Relaxed crystal structures

Ti4Al5 (I4/mmm), relaxed in r2SCAN:
{"group": "I4/mmm", "cell": {"a": 8.683, "c": 3.828}, "sites": [["Ti", "8i", 0.3213, 0, 0], ["Al", "2a", 0, 0, 0], ["Al", "8h", 0.3303, 0.3303, 0]]}

Hf4Al5 (I4/mmm), relaxed in r2SCAN:
{"group": "I4/mmm", "cell": {"a": 9.114, "c": 3.976}, "sites": [["Hf", "8i", 0.3153, 0, 0], ["Al", "2a", 0, 0, 0], ["Al", "8h", 0.3293, 0.3293, 0]]}

Ti4Ga5 (I4/mmm), relaxed in r2SCAN:
{"group": "I4/mmm", "cell": {"a": 8.721, "c": 3.727}, "sites": [["Ti", "8i", 0.318, 0, 0], ["Ga", "2a", 0, 0, 0], ["Ga", "8h", 0.3269, 0.3269, 0]]}

Zr4Al5 (I4/mmm), relaxed in r2SCAN:
{"group": "I4/mmm", "cell": {"a": 9.198, "c": 4.041}, "sites": [["Zr", "8i", 0.3114, 0, 0], ["Al", "2a", 0, 0, 0], ["Al", "8h", 0.332, 0.332, 0]]}

Zr4In5 (I4/mmm), relaxed in r2SCAN:
{"group": "I4/mmm", "cell": {"a": 9.873, "c": 4.141}, "sites": [["Zr", "8i", 0.3246, 0, 0], ["In", "2a", 0, 0, 0], ["In", "8h", 0.328, 0.328, 0]]}

Zr4Ga5 (I4/mmm), relaxed in r2SCAN:
{"group": "I4/mmm", "cell": {"a": 9.301, "c": 3.921}, "sites": [["Zr", "8i", 0.3067, 0, 0], ["Ga", "2a", 0, 0, 0], ["Ga", "8h", 0.3241, 0.3241, 0]]}
